Relaxed surfaces of Cr3N (P6322)

Miller indices refer to the conventional cell with roughly a = 4.6 Å, c = 4.3 Å. A slab's termination, or an adsorbate's site, needn't be the most stable one. Unless it was free, the lattice is the bulk crystal's, which may come from another functional.

A (10-11) slab (48 Cr and 16 N atoms), relaxed in PBEsol:
64
Lattice="4.6125 0 0 0 11.7235 0 0 0 25.9737" pbc="T T F"
Cr 0.872 0.464 7.349
Cr 0.775 2.441 7.856
N 2.46 3.296 8.143
Cr 2.815 8.263 8.239
N 4.558 9.076 8.16
Cr 3.876 10.79 8.266
Cr 1.618 4.941 8.429
Cr 3.169 1.593 8.537
N 2.249 11.625 8.588
N 4.601 5.723 8.706
Cr 0.666 7.471 8.797
Cr 3.935 3.982 9.114
Cr 1.45 9.944 9.061
Cr 0.839 0.72 9.622
Cr 3.087 6.418 9.566
Cr 1.625 3.137 10.049
Cr 3.801 9.098 10.105
Cr 3.085 11.517 10.471
Cr 0.748 5.56 10.618
Cr 1.536 8.109 10.862
Cr 3.936 2.287 10.997
N 0.026 0.545 11.308
N 2.31 6.414 11.286
Cr 0.923 10.584 11.527
Cr 3.148 4.727 11.56
N 2.376 3.008 11.774
N 0.059 8.903 11.769
Cr 3.876 7.193 12.015
Cr 1.586 1.312 12.105
Cr 0.809 3.802 12.462
Cr 3.147 9.774 12.515
Cr 3.816 0.322 12.972
Cr 1.51 6.375 13.001
Cr 3.115 2.895 13.511
Cr 0.84 8.646 13.459
Cr 3.892 5.385 13.869
Cr 1.569 11.227 13.959
N 0.07 3.689 14.2
N 2.365 9.518 14.205
Cr 0.842 1.97 14.414
Cr 3.23 7.837 14.447
N 0.004 0.283 14.688
N 2.332 6.152 14.666
Cr 1.63 4.41 14.977
Cr 3.843 10.312 15.112
Cr 3.054 1.138 15.355
Cr 0.779 6.904 15.503
Cr 3.932 3.56 15.925
Cr 1.494 9.322 15.868
Cr 0.781 0.279 16.408
Cr 3.146 5.977 16.351
Cr 1.629 2.715 16.86
Cr 3.756 8.477 16.912
Cr 2.972 10.95 17.177
N 2.295 0.974 17.268
Cr 0.863 5.104 17.437
N 4.555 6.796 17.385
Cr 3.925 1.756 17.544
Cr 1.569 7.631 17.707
Cr 0.509 10.157 17.735
N 0.154 3.401 17.831
N 2.252 9.345 17.813
Cr 3.081 4.256 18.118
Cr 3.178 6.233 18.625

A (10-11) slab (24 Cr and 8 N atoms), relaxed in PBEsol with the first 14 atoms held:
32
Lattice="4.6125 0 0 2.3062 5.8618 0 0 0 25.4595" pbc="T T F"
Cr 3.865 5.397 10.497
N 4.612 3.68 10.767
Cr 0.811 1.988 11.011
N 4.612 0.295 11.255
Cr 6.171 4.44 11.525
Cr 3.054 1.105 11.958
Cr 3.801 3.557 12.473
Cr 0.747 0.148 12.987
Cr 1.559 2.675 13.42
N 2.306 0.958 13.691
Cr 5.424 5.127 13.934
N 4.612 3.435 14.178
Cr 3.865 1.718 14.449
Cr 3.054 4.245 14.882
N 4.61 0.524 7.643
Cr 5.155 5.535 7.67
Cr 3.824 2.195 7.87
N 2.231 3.044 8.162
Cr 3 4.757 8.264
Cr 1.502 1.323 8.592
Cr 5.341 3.743 9.028
Cr 3.845 0.478 9.556
Cr 3.033 2.872 10.059
Cr 1.526 0.851 15.401
Cr 5.468 3.289 15.829
Cr 6.163 5.819 16.355
N 2.301 4.106 16.815
Cr 3.16 2.39 16.856
Cr 3.942 4.907 17.125
N 2.41 0.732 17.304
Cr 0.734 1.541 17.607
Cr 5.518 3.555 18.067

A (11-21) slab (72 Cr and 24 N atoms), relaxed in PBEsol:
96
Lattice="7.989 0 0 0 9.7413 0 0 0 26.4679" pbc="T T F"
N 5.267 8.777 7.25
N 2.581 6.859 7.935
N 6.633 2.062 7.954
Cr 5.35 0.628 8.085
Cr 7.882 0.691 8.224
Cr 2.968 1.045 8.227
Cr 1.279 5.439 8.185
Cr 3.795 5.464 8.212
Cr 7.038 5.554 8.18
Cr 4.016 8.096 8.313
Cr 6.675 8.254 8.31
Cr 5.274 3.241 8.441
Cr 2.641 3.327 8.378
Cr 7.983 3.372 8.459
Cr 1.268 8.063 8.475
N 1.463 0.139 9.009
N 5.394 5.031 9.029
Cr 6.662 1.817 9.997
Cr 4.015 1.866 10.021
Cr 0.011 6.699 9.999
Cr 2.669 6.68 10.008
Cr 5.27 6.704 10.006
Cr 1.285 1.818 10.052
N 2.63 3.16 10.221
N 6.64 8.011 10.16
Cr 6.655 4.414 10.336
Cr 2.705 9.262 10.304
Cr 5.264 9.31 10.274
Cr 1.243 4.422 10.363
Cr 4.014 4.476 10.398
Cr 0.026 9.338 10.358
N 5.343 1.22 11.211
N 1.327 6.109 11.224
Cr 7.973 2.862 12.015
Cr 3.982 7.734 11.992
Cr 6.681 7.807 12.048
Cr 2.711 2.918 12.098
Cr 5.31 2.89 12.113
Cr 1.288 7.785 12.105
N 6.656 4.21 12.221
N 2.661 9.081 12.197
Cr 1.295 0.645 12.371
Cr 6.706 0.631 12.364
Cr 3.986 0.674 12.411
Cr 2.709 5.532 12.363
Cr 5.287 5.508 12.374
Cr 7.981 5.541 12.442
N 1.327 2.327 13.245
N 5.322 7.206 13.223
Cr 3.986 3.993 14.026
Cr 1.292 4.025 14.094
Cr 6.703 4.002 14.105
Cr 2.712 8.902 14.104
Cr 5.289 8.888 14.097
Cr 7.98 8.859 14.057
N 2.661 5.324 14.246
N 6.655 0.453 14.271
Cr 2.687 1.726 14.42
Cr 5.283 1.748 14.363
Cr 1.315 6.643 14.354
Cr 6.706 6.616 14.37
Cr 7.976 1.799 14.476
Cr 3.978 6.671 14.453
N 5.322 3.424 15.244
N 1.348 8.313 15.257
Cr 4.02 0.195 16.11
Cr 0.02 5.057 16.07
Cr 2.66 5.119 16.132
Cr 5.237 5.111 16.105
Cr 1.269 0.223 16.194
Cr 6.7 0.271 16.164
N 6.625 6.373 16.247
N 2.645 1.522 16.308
Cr 0.02 7.667 16.447
Cr 5.279 7.715 16.416
Cr 1.276 2.829 16.462
Cr 4.005 2.834 16.468
Cr 6.663 2.853 16.46
Cr 2.667 7.716 16.471
N 1.4 4.503 17.439
N 5.458 9.394 17.459
Cr 5.263 1.47 17.993
Cr 3.989 6.161 18.009
Cr 1.279 6.293 18.027
Cr 6.636 6.206 18.09
Cr 2.681 1.279 18.157
Cr 0.022 1.437 18.155
Cr 6.963 8.488 18.241
Cr 3.887 8.842 18.244
Cr 3.044 3.98 18.288
Cr 5.273 4.094 18.283
Cr 7.79 4.069 18.256
Cr 1.356 8.905 18.383
N 6.576 2.674 18.533
N 2.639 7.471 18.514
N 1.273 0.756 19.218

A (11-22) slab (42 Cr and 14 N atoms), relaxed in PBEsol with the first 21 atoms held:
56
Lattice="6.2991 0 0 0 7.989 0 0 0 25.2746" pbc="T T F"
N 3.652 5.326 10.558
N 0.503 6.658 10.558
Cr 1.827 0 10.79
Cr 1.78 2.7 10.834
Cr 1.78 5.289 10.834
Cr 3.835 1.295 11.852
Cr 3.788 3.995 11.895
Cr 3.835 6.694 11.852
N 1.963 1.332 12.128
N 5.113 2.663 12.128
Cr 0.092 1.295 12.405
Cr 0.138 3.995 12.361
Cr 0.092 6.694 12.405
Cr 2.147 2.7 13.423
Cr 2.147 5.289 13.423
Cr 2.1 0 13.466
N 0.275 5.326 13.699
N 3.424 6.658 13.699
Cr 4.749 0 13.932
Cr 4.702 2.7 13.975
Cr 4.702 5.289 13.975
N 3.907 6.658 7.174
N 0.768 5.281 7.334
Cr 2.586 5.366 7.432
Cr 2.511 7.953 7.635
Cr 5.284 5.426 7.738
Cr 5.137 7.876 7.883
Cr 5.135 3.128 8.032
Cr 0.895 6.723 8.697
Cr 0.908 1.364 8.833
Cr 0.859 4.029 8.781
N 5.327 1.425 8.869
N 2.177 2.691 8.865
Cr 3.455 1.373 9.23
Cr 3.426 4.037 9.181
Cr 3.512 6.687 9.251
Cr 5.538 5.267 10.243
Cr 5.491 0.032 10.31
Cr 5.549 2.654 10.321
Cr 0.431 1.282 14.951
Cr 0.43 4.01 15.042
Cr 0.452 6.68 15.007
N 4.83 1.348 15.318
N 1.761 2.654 15.325
Cr 2.965 6.584 15.515
Cr 2.941 1.219 15.586
Cr 3.019 4.042 15.57
Cr 5.215 2.826 16.434
Cr 5.011 5.338 16.458
Cr 5.078 7.914 16.496
Cr 1.328 0.053 16.935
Cr 1.336 5.315 16.897
Cr 0.974 2.56 17.006
N 0.027 6.623 17.025
N 3.213 5.352 17.059
Cr 3.276 7.252 17.576

A (10-10) slab (18 Cr and 6 N atoms), relaxed in PBEsol:
24
Lattice="4.29 0 0 0 4.6125 0 0 0 24.932" pbc="T T F"
N 3.218 0 7.11
Cr 2.12 1.5 7.449
Cr 0.025 3.112 7.449
Cr 0.045 0.84 8.409
Cr 2.1 3.772 8.409
Cr 2.154 1.546 9.75
Cr 4.281 3.066 9.75
N 1.073 0 9.791
N 3.218 2.306 11.145
Cr 4.285 0.751 11.156
Cr 2.15 3.861 11.156
Cr 2.145 1.475 12.466
Cr 0 3.137 12.466
Cr 0.005 0.751 13.776
N 1.073 2.306 13.787
Cr 2.14 3.861 13.776
N 3.218 0 15.141
Cr 2.136 1.546 15.182
Cr 0.009 3.066 15.182
Cr 4.245 0.84 16.523
Cr 2.19 3.772 16.523
Cr 2.17 1.5 17.483
Cr 4.266 3.112 17.483
N 1.073 0 17.822
